Relaxed structures from a DFT study of the asymmetric 52.2° grain boundary (3 -4 0)/(2 -11 10) (Σ75) in fcc Cu

They can include metastable forms and reference structures, such as a clean host or a free molecule. Learned potentials proposed many of the starting structures, and made any amorphous part.

A form of the boundary (Cu253), relaxed in r2SCAN:
253
Lattice="9.1162 0 -0.0053 2.1037 10.5187 -0.0059 3.8394 0.8204 30.534" pbc="T T T"
Cu 1.052 5.259 0
Cu 10.864 8.763 0.02
Cu 7.015 2.25 0.333
Cu 7.71 5.741 0.337
Cu 8.411 9.261 0.324
Cu 4.56 2.74 0.727
Cu 5.253 6.234 0.733
Cu 5.962 9.749 0.724
Cu 2.107 3.228 1.076
Cu 2.798 6.73 1.09
Cu 3.513 10.233 1.104
Cu 8.069 0.223 1.395
Cu 8.768 3.709 1.417
Cu 9.459 7.214 1.432
Cu 6.997 7.705 1.738
Cu 5.616 0.719 1.774
Cu 6.303 4.202 1.776
Cu 3.161 1.199 2.173
Cu 3.845 4.69 2.169
Cu 4.566 8.202 2.175
Cu 0.71 1.684 2.486
Cu 1.393 5.175 2.52
Cu 2.108 8.696 2.526
Cu 7.37 2.188 2.849
Cu 8.049 5.646 2.829
Cu 8.763 9.203 2.788
Cu 4.905 2.673 3.219
Cu 6.325 9.711 3.223
Cu 5.582 6.132 3.257
Cu 2.44 3.147 3.595
Cu 3.141 6.648 3.577
Cu 3.884 10.179 3.623
Cu 8.425 0.166 3.878
Cu 9.114 3.617 3.941
Cu 9.81 7.128 3.936
Cu 7.334 7.629 4.134
Cu 5.99 0.683 4.288
Cu 6.638 4.111 4.299
Cu 3.53 1.173 4.7
Cu 4.156 4.576 4.704
Cu 4.939 8.14 4.664
Cu 1.033 1.604 4.999
Cu 2.493 8.642 5.033
Cu 1.712 5.08 5.058
Cu 9.121 9.135 5.201
Cu 8.375 5.528 5.312
Cu 7.723 2.134 5.417
Cu 5.247 2.611 5.735
Cu 6.723 9.7 5.707
Cu 5.881 5.973 5.827
Cu 3.463 6.574 5.997
Cu 2.681 3.049 6.147
Cu 4.344 10.196 6.166
Cu 10.812 10.558 6.339
Cu 10.18 7.066 6.435
Cu 7.68 7.534 6.424
Cu 9.395 3.567 6.558
Cu 6.339 0.689 6.867
Cu 6.892 4.009 6.893
Cu 5.341 8.037 7.066
Cu 4.369 4.303 7.34
Cu 3.992 1.377 7.424
Cu 10.29 1.456 7.488
Cu 3.002 8.746 7.562
Cu 9.211 8.969 7.588
Cu 11.034 5.059 7.692
Cu 8.573 5.543 7.778
Cu 7.995 2.175 8.121
Cu 6.864 9.705 8.156
Cu 3.794 6.471 8.289
Cu 2.582 2.926 8.729
Cu 5.985 5.565 8.725
Cu 7.395 7.448 8.68
Cu 10.661 10.39 8.752
Cu 10.684 7.385 8.901
Cu 4.656 10.502 8.877
Cu 5.823 3.071 8.99
Cu 6.283 0.68 9.378
Cu 5.173 8.128 9.438
Cu 9.461 3.821 9.457
Cu 9.907 1.404 9.947
Cu 8.835 8.828 9.938
Cu 3.97 4.44 10.018
Cu 8.994 6.209 10.028
Cu 4.122 1.655 10.181
Cu 12.166 9.188 10.2
Cu 3.429 6.803 10.532
Cu 7.246 4.693 10.62
Cu 6.608 9.741 10.622
Cu 7.688 2.275 10.67
Cu 6.969 7.266 10.977
Cu 2.195 2.869 11.223
Cu 10.863 5.266 11.197
Cu 10.196 10.373 11.167
Cu 10.464 7.783 11.398
Cu 4.518 10.79 11.472
Cu 5.532 3.246 11.62
Cu 5.25 5.791 11.748
Cu 5.921 0.79 11.896
Cu 4.864 8.321 11.85
Cu 9.099 3.82 12.107
Cu 8.379 8.845 12.324
Cu 9.497 1.374 12.414
Cu 8.731 6.305 12.4
Cu 3.519 4.356 12.684
Cu 11.888 9.357 12.716
Cu 3.836 1.816 12.803
Cu 3.122 6.843 12.892
Cu 6.274 9.86 13.135
Cu 7.346 2.342 13.225
Cu 6.973 4.818 13.183
Cu 6.625 7.355 13.384
Cu 9.798 10.392 13.613
Cu 10.884 2.886 13.743
Cu 10.508 5.356 13.752
Cu 10.131 7.879 13.847
Cu 4.191 10.891 14.015
Cu 5.246 3.361 14.195
Cu 4.895 5.878 14.28
Cu 4.522 8.388 14.306
Cu 5.59 0.875 14.427
Cu 8.754 3.892 14.665
Cu 8.391 6.403 14.84
Cu 8.03 8.91 14.788
Cu 9.115 1.406 14.9
Cu 3.155 4.412 15.199
Cu 11.54 9.422 15.206
Cu 3.501 1.903 15.331
Cu 11.886 6.914 15.338
Cu 5.927 9.92 15.636
Cu 7.011 2.415 15.749
Cu 6.65 4.922 15.697
Cu 6.287 7.434 15.872
Cu 9.451 10.451 16.109
Cu 10.52 2.938 16.231
Cu 10.147 5.448 16.256
Cu 9.795 7.965 16.342
Cu 12.954 10.953 16.516
Cu 4.91 3.446 16.69
Cu 4.533 5.97 16.785
Cu 4.157 8.44 16.794
Cu 5.243 0.934 16.923
Cu 8.416 3.97 17.153
Cu 7.695 8.984 17.312
Cu 8.768 1.465 17.402
Cu 8.068 6.508 17.353
Cu 11.92 4.482 17.644
Cu 11.205 9.509 17.733
Cu 3.153 1.969 17.821
Cu 11.522 6.969 17.853
Cu 6.311 5.021 18.137
Cu 5.545 9.952 18.123
Cu 6.662 2.481 18.213
Cu 5.942 7.506 18.43
Cu 9.121 10.536 18.641
Cu 10.177 3.005 18.686
Cu 9.791 5.535 18.789
Cu 9.51 8.08 18.917
Cu 10.524 0.536 19.064
Cu 4.578 3.543 19.139
Cu 4.178 6.059 19.34
Cu 12.847 8.457 19.314
Cu 4.845 0.953 19.37
Cu 8.072 4.059 19.56
Cu 8.433 1.585 19.915
Cu 7.795 6.632 19.916
Cu 7.354 9.051 19.866
Cu 11.613 4.522 20.004
Cu 2.875 2.137 20.337
Cu 10.919 9.671 20.356
Cu 6.047 5.116 20.508
Cu 11.071 6.886 20.518
Cu 6.207 2.498 20.598
Cu 5.134 9.922 20.59
Cu 9.868 3.198 21.099
Cu 5.581 7.505 21.079
Cu 8.759 10.646 21.158
Cu 9.218 8.255 21.547
Cu 4.357 3.94 21.635
Cu 10.385 0.824 21.659
Cu 4.381 0.936 21.785
Cu 9.056 5.761 21.812
Cu 12.459 8.399 21.808
Cu 7.647 3.878 21.857
Cu 11.248 4.855 22.248
Cu 8.177 1.62 22.381
Cu 7.046 9.15 22.416
Cu 6.468 5.782 22.759
Cu 4.008 6.267 22.844
Cu 5.831 2.357 22.948
Cu 12.039 2.58 22.974
Cu 4.751 9.87 23.048
Cu 11.05 9.949 23.112
Cu 10.672 7.022 23.197
Cu 9.7 3.288 23.471
Cu 8.15 7.316 23.644
Cu 8.703 10.636 23.67
Cu 5.646 7.759 23.979
Cu 7.362 3.792 24.112
Cu 4.861 4.26 24.101
Cu 4.229 0.768 24.198
Cu 10.697 1.13 24.37
Cu 12.36 8.276 24.39
Cu 11.579 4.752 24.539
Cu 9.16 5.353 24.71
Cu 8.318 1.626 24.83
Cu 9.794 8.714 24.802
Cu 7.319 9.191 25.119
Cu 6.666 5.798 25.225
Cu 5.92 2.191 25.335
Cu 12.549 2.684 25.504
Cu 13.329 6.246 25.479
Cu 14.009 9.721 25.538
Cu 10.886 6.75 25.833
Cu 11.511 10.153 25.836
Cu 10.102 3.186 25.873
Cu 8.403 7.214 26.238
Cu 9.051 10.642 26.248
Cu 7.708 3.697 26.403
Cu 5.232 4.198 26.601
Cu 5.927 7.708 26.596
Cu 6.617 11.16 26.659
Cu 11.158 1.147 26.914
Cu 12.601 8.178 26.941
Cu 11.901 4.677 26.959
Cu 8.717 1.614 27.313
Cu 9.459 5.193 27.28
Cu 10.136 8.652 27.318
Cu 6.279 2.122 27.749
Cu 6.992 5.68 27.707
Cu 7.671 9.138 27.687
Cu 12.933 2.63 28.01
Cu 13.649 6.151 28.016
Cu 14.332 9.641 28.051
Cu 10.476 3.124 28.362
Cu 11.196 6.636 28.368
Cu 11.88 10.127 28.363
Cu 8.045 3.621 28.798
Cu 8.738 7.123 28.76
Cu 9.426 10.606 28.762
Cu 5.583 4.112 29.104
Cu 6.273 7.616 29.12
Cu 6.972 11.103 29.141
Cu 11.528 1.093 29.433
Cu 12.243 4.595 29.446
Cu 12.935 8.098 29.46
Cu 9.079 1.576 29.812
Cu 9.789 5.092 29.803
Cu 10.482 8.586 29.81
Cu 6.631 2.064 30.213
Cu 7.331 5.585 30.2
Cu 8.027 9.075 30.203
Cu 13.293 2.563 30.512
